Relaxed surfaces of Tl2NbV5O16 (P21/m)

Miller indices refer to the conventional cell with roughly a = 14.8 Å, b = 5.5 Å, c = 8.9 Å, beta = 90.3°. A slab's termination, or an adsorbate's site, needn't be the most stable one. Unless it was free, the lattice is the bulk crystal's, which may come from another functional.

A (21-2) slab (8 Nb, 128 O, 16 Tl and 40 V atoms), relaxed in r2SCAN with the first 80 atoms held:
192
Lattice="14.1517 0 0 5.583 16.3053 0 0 0 27.2959" pbc="T T F"
O 9.992 1.675 11.425
Tl 6.346 1.035 11.577
O 12.565 13.838 11.572
O 14.769 15.337 11.559
Nb 11.607 5.504 11.84
O 13.519 6.007 11.817
O 6.073 10.15 11.773
O 7.4 3.477 11.874
V 15.183 5.539 11.876
Tl 7.003 12.617 11.889
V 10.893 13.552 11.933
V 14.408 13.598 11.88
O 9.742 4.903 11.954
O 14.774 8.994 11.986
O 16.949 10.469 11.982
V 17.514 12.044 12.017
V 13.412 10.121 12.145
O 1.449 0.957 12.208
V 5.88 8.613 12.228
O 13.976 11.696 12.18
O 16.152 13.17 12.176
V 10.159 0.32 12.286
Nb 13.735 0.355 12.322
O 3.79 2.382 12.288
V 16.518 8.567 12.282
Tl 9.771 9.548 12.273
O 17.406 16.157 12.344
O 10.701 12.015 12.389
Tl 4.844 4.824 12.585
O 16.157 6.828 12.602
O 4.209 8.327 12.59
O 15.351 4.185 12.737
V 8.414 4.272 12.886
O 12.083 4.071 13.16
O 10.342 14.599 13.2
O 4.376 12.303 13.279
O 11.396 6.735 13.373
O 7.571 5.646 13.544
O 12.519 9.766 13.638
O 5.645 15.304 13.61
O 6.85 8.325 13.686
O 14.128 13.863 13.658
O 13.493 1.678 13.752
O 9.669 0.59 13.923
O 8.12 11.326 14.017
O 8.981 3.254 14.136
O 16.305 9.03 14.096
V 12.651 3.053 14.41
O 5.714 3.14 14.559
O 4.907 0.497 14.694
Tl 2.068 2.5 14.711
O 8.286 15.303 14.706
O 15.946 11.615 14.907
O 3.122 4.942 15.008
Nb 7.329 6.969 14.974
V 10.905 7.004 15.01
O 9.241 7.472 14.952
Tl 16.876 14.082 15.023
V 10.13 15.063 15.014
O 5.464 6.368 15.088
O 10.495 10.459 15.12
O 12.671 11.934 15.116
V 6.615 15.017 15.067
V 13.236 13.509 15.151
O 11.322 2.421 15.342
V 9.133 11.586 15.279
O 9.698 13.16 15.314
O 11.874 14.635 15.31
V 5.881 1.785 15.42
O 13.664 3.847 15.422
V 12.239 10.032 15.416
V 15.754 10.077 15.363
Tl 5.493 11.013 15.407
O 7.545 1.317 15.478
Nb 9.457 1.82 15.456
O 6.423 13.479 15.523
Tl 14.718 6.289 15.719
O 11.879 8.293 15.737
O 14.083 9.791 15.724
O 11.072 5.65 15.871
O 6.648 10.409 6.49
Tl 17.521 16.19 7.238
O 2.952 4.393 7.571
Tl 9.234 10.873 7.639
O 14.107 12.231 7.609
O 4.595 11.778 7.683
O 10.734 15.998 7.697
O 5.635 3.461 7.848
O 10.758 7.562 7.927
V 5.932 10.366 7.925
O 9.798 13.41 7.946
O 13.732 14.935 7.884
O 15.815 8.813 8.022
O 16.476 13.612 8.142
V 4.635 4.595 8.322
O 4.341 9.291 8.314
O 14.142 0.412 8.376
O 6.791 8.57 8.377
V 14.659 13.492 8.385
O 5.564 6.151 8.493
O 4.873 14.165 8.542
V 12.31 15.942 8.462
O 11.744 2.12 8.693
O 14.265 3.509 8.737
V 17.821 12.605 8.783
O 7.724 15.061 8.897
O 7.26 1.102 9.003
V 16.943 9.418 9
O 6.909 11.142 8.984
Nb 9.677 14.795 8.974
Nb 1.939 3.876 9.074
O 8.35 6.467 9.139
Tl 13.387 8.142 9.09
O 16.725 11.168 9.116
V 5.993 15.332 9.122
V 6.769 7.177 9.211
V 9.925 7.463 9.303
Tl 8.966 3.076 9.416
V 12.828 2.844 9.668
O 9.462 8.979 9.726
O 2.273 2.236 9.834
O 4.008 4.205 9.832
O 11.657 15.157 9.781
O 14.512 13.208 10.074
O 15.727 5.342 10.21
O 12.024 4.206 10.384
O 16.822 8.444 10.522
O 18.359 12.538 10.5
O 11.052 6.833 10.573
O 9.721 13.729 10.632
O 3.844 0.192 10.711
O 5.588 15.485 10.823
O 13.299 1.81 10.94
O 6.37 7.501 10.903
O 12.433 9.833 10.863
V 2.891 1.404 11.313
V 4.022 5.92 15.982
O 7.766 5.515 16.357
O 14.214 13.797 16.433
O 6.126 16.129 16.392
O 6.908 8.145 16.473
O 3.068 7.133 16.585
O 10.011 0.492 16.723
O 16.926 9.901 16.665
O 8.288 11.092 16.796
O 9.825 15.185 16.774
O 9.04 3.118 16.912
O 5.339 1.983 17.086
O 12.135 10.422 17.222
O 2.905 3.116 17.462
O 4.638 5.088 17.462
O 14.989 8.471 17.514
V 8.236 4.48 17.628
O 17.181 14.651 17.572
Tl 12.097 4.247 17.879
V 16.721 16.168 17.994
V 0.142 0.146 18.085
O 12.714 0.856 18.156
Nb 4.972 3.449 18.221
V 6.502 8.298 18.174
O 9.921 12.461 18.181
Tl 13.258 15.491 18.204
O 13.802 6.222 18.293
Nb 16.97 8.833 18.321
O 5.586 12.486 18.312
V 9.703 14.212 18.296
O 4.771 8.567 18.399
V 8.825 11.024 18.513
O 6.799 3.816 18.559
O 9.32 5.204 18.603
O 1.348 1.171 18.803
V 14.336 7.687 18.834
O 7.621 9.466 18.754
O 6.922 6.912 18.92
V 11.988 10.137 18.911
O 5.702 15.058 18.917
V 2.276 2.728 18.971
O 8.153 14.339 18.981
O 10.17 10.017 19.153
O 10.831 14.817 19.274
O 15.427 3.862 19.441
O 12.915 8.695 19.412
O 16.849 10.218 19.351
V 6.563 13.263 19.371
O 15.888 16.073 19.37
O 15.912 7.631 19.599
O 7.9 11.852 19.614
O 3.959 2.933 19.724
O 12.539 11.399 19.687
Tl 17.411 12.755 19.652
Tl 9.128 7.437 20.058
O 5.847 13.221 20.806

A (100) slab (4 Nb, 64 O, 8 Tl and 20 V atoms), relaxed in r2SCAN with the first 38 atoms held:
96
Lattice="8.8985 0 0 0 11.004 0 0 0 28.6537" pbc="T T F"
V 2.762 1.376 11.575
O 6.99 1.376 11.559
V 2.762 6.878 11.575
O 6.99 6.878 11.559
Tl 0.487 4.127 12.203
Tl 0.487 9.629 12.203
O 3.148 2.771 12.542
O 3.148 5.482 12.542
O 3.148 8.273 12.542
O 3.148 10.984 12.542
Nb 4.439 4.127 13.135
Nb 4.439 9.629 13.135
V 6.724 1.376 13.152
V 6.724 6.878 13.152
O 5.791 2.761 13.6
O 5.791 5.492 13.6
O 5.791 8.263 13.6
O 5.791 10.994 13.6
O 8.272 1.376 14.011
O 8.272 6.878 14.011
O 3.677 4.127 14.909
O 3.677 9.629 14.909
O 1.244 0.054 15.374
O 1.244 2.697 15.374
O 1.244 5.556 15.374
O 1.244 8.199 15.374
V 8.846 1.376 15.722
V 8.846 6.878 15.722
V 2.135 4.127 15.786
V 2.135 9.629 15.786
O 7.682 0.074 16.235
O 7.682 2.677 16.235
O 7.682 5.576 16.235
O 7.682 8.179 16.235
Tl 4.92 1.376 16.615
Tl 4.92 6.878 16.615
O 2.441 4.127 17.372
O 2.441 9.629 17.372
O 2.124 4.41 5.984
O 4.446 5.83 6.601
V 3.392 4.415 6.927
O 4.021 2.698 7.128
O 0.745 9.751 7.674
O 3.215 0.07 7.857
O 3.021 8.055 7.886
Nb 4.285 6.726 8.312
V 2.206 9.633 8.347
Nb 4.454 1.386 8.411
O 2.981 5.118 8.446
O 5.644 8.144 8.73
O 5.8 10.995 8.691
O 5.813 5.461 8.92
O 5.938 2.631 8.991
Tl 8.386 1.044 9.073
Tl 8.368 6.875 9.09
V 6.021 9.543 9.713
V 6.222 4.102 9.885
O 3.578 1.636 10.038
O 7.622 9.505 10.048
O 2.009 9.724 9.984
O 7.84 4.198 10.196
O 3.767 6.827 10.221
O 1.167 6.828 11.203
O 5.148 9.634 11.193
O 1.162 1.423 11.338
O 5.237 4.099 11.318
V 7.23 4.12 17.066
V 7.226 9.624 17.064
O 5.636 4.037 17.301
O 5.63 9.543 17.287
O 0.592 1.421 17.517
O 0.592 6.923 17.523
O 8.167 4 18.545
O 3.183 1.419 18.611
O 3.175 6.929 18.623
O 8.145 9.494 18.554
O 6.403 0.748 18.995
V 1.57 1.411 18.958
O 6.394 6.237 19.006
V 1.562 6.909 18.965
Tl 3.817 4.483 19.748
Tl 3.809 9.993 19.748
O 1.288 0.003 19.786
O 1.282 5.494 19.791
O 1.236 2.859 20.113
O 1.212 8.354 20.119
V 8.668 3.812 20.177
V 8.639 9.298 20.186
V 6.811 0.937 20.569
V 6.801 6.422 20.58
O 7.578 2.614 20.717
O 7.547 8.111 20.735
O 8.027 5.148 21.097
O 8.022 10.65 21.093
O 5.469 0.81 21.439
O 5.46 6.274 21.449

A (213) slab (10 Nb, 160 O, 20 Tl and 50 V atoms), relaxed in r2SCAN with the first 122 atoms held:
240
Lattice="18.1108 0 0 -8.7145 16.2278 0 0 0 29.5204" pbc="T T F"
O -6.522 12.201 11.749
V 5.455 4.645 11.823
O 5.282 6.377 11.843
O 7.388 12.192 11.933
O 16.531 2.264 11.959
O 10.794 2.881 12.133
Nb 8.972 3.519 12.093
O 7.084 4.197 12.086
O -0.484 6.917 12.063
O 1.517 12.731 12.056
O 13.608 6.728 12.174
O 0.129 0.275 12.287
O 13.411 2.043 12.334
O 1.405 9.612 12.265
O -3.423 11.381 12.311
O 1.209 4.927 12.425
O 15.3 4.739 12.536
O 7.733 7.459 12.513
Nb 5.845 8.137 12.505
O 4.023 8.774 12.466
O 4.586 15.152 12.543
O -1.714 9.391 12.64
O -1.286 15.691 12.666
O 9.535 5.278 12.756
V 9.361 7.011 12.776
Tl 4.08 12.221 12.838
O -5.486 15.682 12.85
O 9.222 10.379 12.865
O 15.74 0.075 13.123
V 12.269 2.873 13.119
O 4.434 4.029 13.091
Tl 11.829 9.627 13.222
O 6.546 9.861 13.172
V 7.793 11.061 13.176
V 17.127 1.234 13.336
V -1.193 7.82 13.28
O 12.805 4.504 13.356
O 0.34 2.523 13.704
V 14.13 5.793 13.724
Tl 10.712 13.628 13.838
V 5.624 15.435 13.78
V 0.877 4.154 13.941
O -2.595 6.953 13.937
V -3.362 12.194 13.883
O -2.116 13.394 13.888
O 8.712 2.998 13.968
O 9.917 7.573 14.21
Tl 0.351 11.033 14.222
O -4.791 12.876 14.195
V 3.784 0.016 14.284
O 3.61 1.749 14.303
O 5.717 7.564 14.393
O 6.145 13.864 14.42
O 15.956 2.288 14.524
O -0.155 8.103 14.517
O -3.302 15.796 14.547
O 11.937 2.1 14.634
O 0.408 14.481 14.593
Nb -1.414 15.118 14.554
O -0.266 4.984 14.725
O 7.854 11.874 14.748
O 13.016 6.752 14.772
O 3.025 13.643 14.795
O 17.648 0.299 14.886
O 2.352 4.146 14.927
O 13.629 0.11 14.997
O 6.062 2.831 14.973
Nb 4.174 3.508 14.966
O 2.914 10.523 15.003
O 14.725 4.763 15.101
O -2.957 11.063 15.127
O 7.864 0.65 15.217
V 7.69 2.382 15.236
O 7.551 5.75 15.326
Tl 2.408 7.593 15.299
O 10.953 11.054 15.31
O 4.875 5.233 15.633
V 6.121 6.432 15.637
O 5.354 11.674 15.584
V 1.883 14.472 15.579
O -5.952 15.628 15.552
V 15.246 3.192 15.74
Tl 10.158 4.999 15.683
V 6.741 12.833 15.796
O 2.419 16.104 15.817
V 12.458 1.165 16.185
V 3.952 10.806 16.241
O 8.065 14.122 16.165
V 13.078 7.566 16.344
O -3.787 8.765 16.348
Tl 9.041 8.999 16.298
O 13.844 2.324 16.397
O -1.674 14.598 16.429
V 8.601 15.753 16.402
O 8.246 2.944 16.671
Tl -1.32 6.405 16.683
O 11.648 8.248 16.655
V 11.509 11.616 16.745
O -6.776 13.348 16.764
O 4.045 2.935 16.854
O 4.473 9.235 16.88
O -1.826 3.474 16.978
Nb -3.086 10.489 17.015
O -4.974 11.167 17.008
O 5.57 13.888 16.984
O -1.264 9.852 17.054
O 1.551 13.699 17.095
O 16.173 0.355 17.186
O 11.345 2.124 17.233
O 6.183 7.245 17.209
O 1.354 9.014 17.256
O 7.262 11.898 17.347
O -4.325 14.43 17.434
Nb -6.212 15.108 17.427
O -8.034 15.745 17.388
O 1.243 5.895 17.464
O 3.243 11.709 17.458
O 13.054 0.134 17.562
O 13.482 6.434 17.588
O -2.522 12.249 17.678
V -2.696 13.982 17.697
O 9.281 6.425 17.771
O -0.748 7.412 7.527
O 8.229 5.002 7.784
O 1.567 9.167 7.775
O 3.798 11.057 7.946
Tl -2.222 5.237 7.954
O 6.633 8.828 8.052
O 4.202 13.874 8.078
Tl 5.757 5.819 8.32
V 0.365 7.943 8.577
V 2.482 10.31 8.697
V 4.806 12.549 8.716
O 6.644 12.745 8.741
O 10.447 6.484 8.841
O 9.308 8.887 9.009
V 8.918 5.619 9.114
O -5.611 12.438 9.269
O 0.952 6.376 9.437
V 7.429 8.838 9.421
O 1.465 11.483 9.421
O 12.789 7.514 9.583
O 9.726 12.134 9.557
O 17.35 0.642 9.696
O 7.831 6.866 9.653
Nb 10.807 8.186 9.739
O -0.376 8.765 9.747
O 7.614 10.519 9.901
O -2.86 6.549 10.011
O 3.061 9.306 9.974
O -2.043 16.179 10.03
O 15.016 3.527 10.073
O 11.628 9.901 10.095
Nb 7.948 12.44 10.059
O 0.179 13.817 10.132
O -7.199 15.467 10.072
V 11.383 11.697 10.178
O 9.125 4.365 10.305
O 4.334 12.486 10.274
Tl 14.686 0.54 10.377
O 4.936 4.135 10.361
Tl -4.773 14.641 10.374
V 14.085 7.467 10.647
O -3.322 9.238 10.57
O 8.353 14.27 10.567
V 9.387 15.754 10.609
O -0.66 4.731 10.651
O 6.176 8.595 10.709
V 0.564 12.392 10.727
O -1.063 11.39 10.904
V 0.562 5.893 11.068
V 15.996 3.799 11.33
V 6.893 0.69 11.441
Tl 3.155 1.934 11.42
O 8.285 1.859 11.411
V -2.357 10.379 11.406
O 2.041 7.096 11.533
O 10.396 7.745 11.504
V 2.558 8.693 11.583
Tl 1.412 15.602 11.849
O 5.472 1.395 11.921
O 6.002 1.004 17.599
Tl 1.347 3.025 17.672
V 0.201 9.933 17.937
O 10.474 10.881 18.017
O 0.719 11.53 17.987
O 3.189 0.539 18.11
Tl 8.319 0.464 18.101
V 4.581 1.708 18.079
V 5.116 8.247 18.115
V 4.874 14.827 18.191
V 2.198 12.733 18.452
O 3.822 7.236 18.616
V 2.195 6.235 18.793
O -3.417 10.032 18.811
V 11.483 2.873 18.911
V 6.786 11.16 18.874
O 3.42 13.895 18.87
O 12.517 4.357 18.953
O 6.081 9.388 18.95
Tl 14.898 1.858 19.144
Tl 7.532 3.985 19.146
O -1.574 6.14 19.247
O -6.366 14.261 19.215
O -2.176 14.491 19.16
V 9.487 6.929 19.342
O 9.959 3.16 19.449
O 2.58 4.809 19.388
O 9.242 8.725 19.426
O 5.854 15.1 19.448
O 4.802 2.447 19.49
Nb 12.922 6.186 19.461
O -0.301 9.32 19.546
O 5.619 12.078 19.509
O 13.256 8.107 19.619
O 12.234 1.756 19.824
O 3.135 9.861 19.774
Nb 10.063 10.441 19.781
O 8.081 11.113 19.938
O -5.072 11.76 19.867
O 11.144 6.493 19.964
O 1.294 7.143 20.099
V -4.67 9.788 20.099
O 1.807 12.25 20.083
O 8.37 6.188 20.252
V -6.159 13.007 20.406
O 11.562 9.739 20.512
O 10.423 12.142 20.679
O 14.226 5.881 20.78
V -2.046 6.078 20.804
V 0.278 8.316 20.823
V 2.395 10.684 20.943
Tl -2.998 12.808 21.201
O -1.443 4.753 21.442
O -3.874 9.799 21.468
O -1.038 7.569 21.575
Tl 4.981 13.389 21.566
O 1.193 9.46 21.745
O -5.47 13.624 21.737
O 3.508 11.214 21.993

A (101) slab (4 Nb, 64 O, 8 Tl and 20 V atoms), relaxed in r2SCAN with the first 60 atoms held:
96
Lattice="5.502 0 0 0 17.2548 0 0 0 32.3987" pbc="T T F"
V 4.127 12.439 11.727
O 2.805 1.251 12.079
O 5.448 1.251 12.079
O 1.376 14.744 12.088
O 0.02 4.66 12.245
O 2.731 4.66 12.245
O 2.771 9.137 12.536
O 5.482 9.137 12.536
O 0.054 12.546 12.702
O 2.697 12.546 12.702
O 4.127 16.309 12.693
V 1.376 1.359 13.054
O 1.376 6.801 13.344
V 1.376 8.51 13.366
V 1.376 13.515 13.632
Nb 1.376 4.819 13.656
O 1.376 2.907 13.921
O 1.376 0.159 14.136
V 4.127 15.564 14.191
O 0.074 14.555 14.364
O 2.677 14.555 14.364
O 1.376 9.093 14.896
O 4.127 7.487 15.026
Tl 4.127 10.223 14.989
O 1.376 12.346 15.008
O 0.01 5.12 15.054
O 2.741 5.12 15.054
O 4.127 16.654 15.416
V 4.127 5.986 15.621
Tl 4.127 2.089 15.867
Tl 1.376 16.308 16.531
V 1.376 12.41 16.777
O 1.376 1.743 16.982
O 2.761 13.277 17.344
O 5.492 13.277 17.344
O 4.127 6.051 17.391
Tl 1.376 8.173 17.41
O 1.376 10.91 17.373
O 4.127 9.303 17.502
O 2.825 3.842 18.035
O 5.428 3.842 18.035
V 1.376 2.832 18.208
O 4.127 0.982 18.263
O 4.127 15.49 18.478
Nb 4.127 13.577 18.742
V 4.127 4.882 18.767
V 4.127 9.887 19.032
O 4.127 11.596 19.054
V 4.127 17.038 19.344
O 1.376 2.088 19.706
O 2.805 5.851 19.697
O 5.448 5.851 19.697
O 0.02 9.259 19.863
O 2.731 9.259 19.863
O 2.771 13.737 20.154
O 5.482 13.737 20.154
O 4.127 3.653 20.311
O 0.054 17.145 20.32
O 2.697 17.145 20.32
V 1.376 5.958 20.672
O 1.376 7.169 7.772
Tl 4.127 14.351 8.442
Tl 1.376 4.693 8.601
V 1.376 7.749 9.305
O 1.376 14.521 9.362
O 2.788 8.754 9.717
O 5.465 8.754 9.717
O 4.127 4.705 9.857
O 1.376 6.414 10.279
O 2.839 16.605 10.398
O 5.414 16.605 10.398
V 1.376 15.551 10.609
O 4.127 13.754 10.715
O 4.127 10.987 10.865
Nb 4.127 8.924 11.046
V 4.127 0.135 11.38
V 4.127 5.276 11.379
O 4.127 6.998 11.417
V 1.376 1.007 21.019
O 1.376 11.398 20.982
V 1.376 13.12 21.02
Nb 1.376 9.472 21.353
O 1.376 7.409 21.533
O 1.376 4.642 21.684
V 4.127 2.845 21.79
O 0.088 1.791 22
O 2.663 1.791 22
O 4.127 11.983 22.12
O 1.376 13.692 22.542
O 0.037 9.642 22.681
O 2.714 9.642 22.681
O 4.127 3.875 23.036
V 4.127 10.647 23.094
Tl 4.127 13.703 23.797
Tl 1.376 4.046 23.957
O 4.127 11.227 24.627

A (112) slab (8 Nb, 128 O, 16 Tl and 40 V atoms), relaxed in r2SCAN with the first 112 atoms held:
192
Lattice="14.1517 0 0 4.2659 15.1747 0 0 0 30.9984" pbc="T T F"
O 11.837 14.816 11.596
O 6.278 7.187 11.816
V 4.534 7.706 11.848
O 2.691 8.085 11.756
V 15.172 7.637 11.862
O 3.778 12.24 11.955
O 11.396 0.601 12.136
O 12.398 4.599 12.118
O 8.654 5.823 12.145
O 9.656 9.82 12.127
O 7.388 13.356 12.309
V 2.366 2.716 12.415
V 5.88 2.785 12.401
O 14.774 3.234 12.447
O 4.209 2.336 12.507
O 4.895 9.27 12.675
O 13.481 10.78 12.668
Tl 9.771 3.491 13.015
O 6.073 4.274 12.996
V 13.412 4.02 13.27
O 9.73 14.425 13.255
O 6.85 1.656 13.367
O 2.798 4.395 13.358
O 4.254 6.812 13.409
O 15.338 13.377 13.424
O 14.62 7.674 13.505
Nb 11.595 14.968 13.538
V 8.401 13.353 13.595
V 15.171 14.974 13.587
O 12.071 13.025 13.685
Tl 4.832 13.973 13.701
O 9.241 0.202 13.832
O 7.533 9.427 13.799
Tl 16.207 10.831 13.93
O 8.969 11.779 13.945
V 5.869 9.83 14.043
V 12.638 11.451 14.036
O 2.154 1.955 14.125
Nb 9.445 9.836 14.093
O 12.519 2.817 14.222
O 5.701 11.427 14.207
O 13.976 5.235 14.273
O 9.924 7.973 14.264
V 3.362 5.609 14.361
O 11.31 10.378 14.376
O 10.701 5.355 14.635
Tl 7.003 6.138 14.616
O 11.879 0.36 14.956
O 7.559 14.024 14.963
O 12.565 7.293 15.123
O 2 6.395 15.184
V 10.893 6.845 15.23
V 14.408 6.913 15.216
O 13.652 11.448 15.322
O 8.12 3.807 15.486
O 4.376 5.03 15.512
O 5.378 9.028 15.495
O 11.383 14.984 15.503
O 17.262 12.564 15.676
V 12.239 1.924 15.782
V 1.602 1.992 15.769
O 10.495 2.442 15.815
O 14.083 1.544 15.875
O 14.769 8.477 16.042
O 9.202 9.988 16.035
Tl 5.493 2.699 16.383
O 1.795 3.482 16.364
V 9.133 3.228 16.638
O 5.451 13.633 16.622
O 2.572 0.864 16.735
O 12.671 3.602 16.726
O 14.128 6.02 16.777
O 11.06 12.584 16.792
O 10.342 6.882 16.873
Nb 7.317 14.176 16.905
V 4.123 12.56 16.963
V 10.893 14.181 16.955
O 7.793 12.233 17.053
Tl 14.706 13.181 17.069
O 3.254 8.635 17.167
O 9.229 14.585 17.199
Tl 11.929 10.039 17.297
O 4.69 10.987 17.313
V 15.742 9.038 17.411
V 8.36 10.659 17.403
O 12.027 1.163 17.493
Nb 5.166 9.044 17.461
O 8.241 2.025 17.589
O 9.698 4.442 17.641
O 5.645 7.181 17.631
O 15.575 10.635 17.574
V 13.236 4.817 17.728
O 7.032 9.586 17.744
O 6.423 4.563 18.003
Tl 2.724 5.346 17.983
O 17.433 13.231 18.331
O 11.866 14.742 18.324
O 8.286 6.501 18.491
O 11.874 5.603 18.551
V 6.615 6.052 18.598
V 10.13 6.121 18.584
O 9.373 10.656 18.69
O 3.841 3.014 18.854
O 14.249 4.238 18.88
O 15.252 8.236 18.863
O 7.105 14.191 18.871
O 12.983 11.771 19.044
V 7.961 1.131 19.15
V 11.476 1.2 19.136
O 9.804 0.752 19.243
O 6.217 1.65 19.183
O 4.924 9.196 19.403
O 10.546 4.291 7.98
O 7.982 3.039 8.398
O 2.631 5.289 8.623
O 1.51 1.606 8.754
O 11.085 1.763 8.944
V 9.889 3.131 8.867
O 5.104 4.028 8.888
O 11.616 14.168 8.943
V 6.753 3.745 9.356
O 3.812 11.574 9.394
Tl 14.476 4.077 9.487
O 9.213 10.846 9.512
Tl 9.099 13.573 9.606
V 3.689 4.918 9.757
O 7.27 5.276 9.806
O 5.635 14.292 9.794
O 16.411 13.831 9.949
V 1.043 0.702 10.012
O 13.989 15.056 9.997
Nb 11.616 0.413 10.221
O 8.684 7.623 10.211
O 11.967 10.113 10.222
V 12.6 14.056 10.215
O 13.441 1.028 10.297
Tl 11.062 6.165 10.281
O 13.296 12.439 10.335
O 9.833 3.746 10.388
O 4.244 6.425 10.53
Tl 6.163 11.758 10.514
V 17.006 12.183 10.539
V 10.297 10.726 10.725
O 15.586 11.111 10.71
O 6.586 2.74 10.762
O 2.875 3.85 10.822
Nb 13.691 10.625 10.829
O 14.253 8.743 10.858
V 7.76 6.572 11.011
O 10.557 12.285 11.203
O 15.008 6.142 11.28
O 2.034 1.355 11.448
O 10.461 7.482 19.551
O 11.64 2.695 19.718
O 6.205 11.726 19.796
V 4.736 2.265 19.987
O 12.394 0.094 20.14
O 9.62 4.987 20.177
O 5.91 6.097 20.236
Nb 17.223 13.387 20.17
O 15.327 12.901 20.288
V 6.465 13.286 20.274
O 8.251 2.412 20.468
V 13.907 11.829 20.459
Tl 10.598 12.253 20.484
O 2.662 5.091 20.611
Tl 1.434 2.672 20.717
O 13.206 7.809 20.702
O 3.466 11.573 20.664
O 3.811 1.214 20.787
Nb 15.031 8.424 20.777
V 4.162 9.955 20.783
O 4.795 13.899 20.776
V 11.452 8.135 20.987
O 2.772 8.955 21.001
O 14.502 10.181 21.049
O 5.226 3.561 21.193
V 8.806 3.919 21.241
O 11.126 9.72 21.204
Tl 7.662 10.438 21.393
Tl 12.171 4.76 21.512
O 7.549 13.166 21.486
V 5.742 5.092 21.642
O 12.95 12.437 21.604
O 7.392 4.809 22.111
V 2.606 5.706 22.131
O 15.562 7.074 22.054
O 5.145 9.844 22.055
O 10.986 7.231 22.244
O 9.865 3.548 22.375
O 4.514 5.798 22.6
O 1.949 4.546 23.019

A (001) slab (4 Nb, 64 O, 8 Tl and 20 V atoms), relaxed in r2SCAN with the first 70 atoms held:
96
Lattice="5.502 0 0 0 14.7715 0 0 0 36.0192" pbc="T T F"
Tl 4.127 8.864 11.829
O 4.127 4.215 12.078
O 1.376 14.202 12.097
O 2.771 1.849 12.61
O 5.482 1.849 12.61
O 1.376 7.992 12.606
O 0.01 11.88 12.695
O 2.741 11.88 12.695
V 1.376 0.883 12.998
O 4.127 6.68 13.31
V 4.127 5.095 13.619
V 4.127 12.329 13.628
O 4.127 13.922 13.892
V 1.376 8.294 14.217
O 0.054 4.684 14.51
O 2.697 4.684 14.51
O 1.376 0.594 14.609
O 2.825 9.247 14.59
O 5.428 9.247 14.59
O 1.376 6.883 15.117
O 4.127 11.472 15.177
Tl 4.127 1.514 15.271
V 1.376 5.034 15.806
V 4.127 9.761 15.753
Tl 1.376 13.281 16.289
O 1.376 3.323 16.382
O 4.127 7.912 16.442
O 0.074 5.548 16.97
O 2.677 5.548 16.97
O 2.805 10.111 17.05
O 5.448 10.111 17.05
O 4.127 14.201 16.95
V 4.127 6.501 17.342
O 1.376 0.873 17.668
V 1.376 2.466 17.932
V 1.376 9.7 17.941
O 1.376 8.115 18.249
V 4.127 13.912 18.562
O 2.761 2.915 18.864
O 5.492 2.915 18.864
O 0.02 12.946 18.95
O 2.731 12.946 18.95
O 4.127 6.803 18.954
O 4.127 0.594 19.462
O 1.376 10.58 19.482
Tl 1.376 5.932 19.731
Nb 4.127 2.452 20.217
Nb 1.376 12.355 20.241
Tl 4.127 8.875 20.727
O 4.127 4.227 20.976
O 1.376 14.213 20.996
O 2.771 1.861 21.508
O 5.482 1.861 21.508
O 1.376 8.004 21.504
O 0.01 11.891 21.594
O 2.741 11.891 21.594
V 1.376 0.895 21.896
O 4.127 6.692 22.209
V 4.127 5.106 22.517
V 4.127 12.341 22.526
O 4.127 13.934 22.79
V 1.376 8.305 23.116
O 0.054 4.695 23.408
O 2.697 4.695 23.408
O 1.376 0.605 23.508
O 2.825 9.259 23.488
O 5.428 9.259 23.488
O 1.376 6.895 24.016
O 4.127 11.484 24.076
Tl 4.127 1.526 24.169
Tl 1.376 14.489 6.971
O 1.376 2.237 7.489
O 4.127 14.13 8.134
V 1.376 2.028 9.11
O 1.376 0.39 9.346
V 4.127 13.758 9.709
O 2.786 2.744 9.935
O 5.467 2.744 9.935
O 2.752 12.64 10.083
O 5.501 12.64 10.083
O 4.127 0.363 10.669
Nb 4.127 2.498 11.232
Nb 1.376 12.559 11.38
V 1.376 5.331 24.637
V 4.127 9.866 24.778
O 4.127 7.755 25.329
O 0.083 5.336 25.836
O 2.668 5.336 25.836
O 2.85 10.074 25.968
O 5.403 10.074 25.968
V 4.127 6.377 26.233
O 1.376 7.814 26.655
V 1.376 9.455 26.791
O 4.127 6.721 27.82
O 1.376 9.748 28.395
Tl 1.376 7.201 29.013
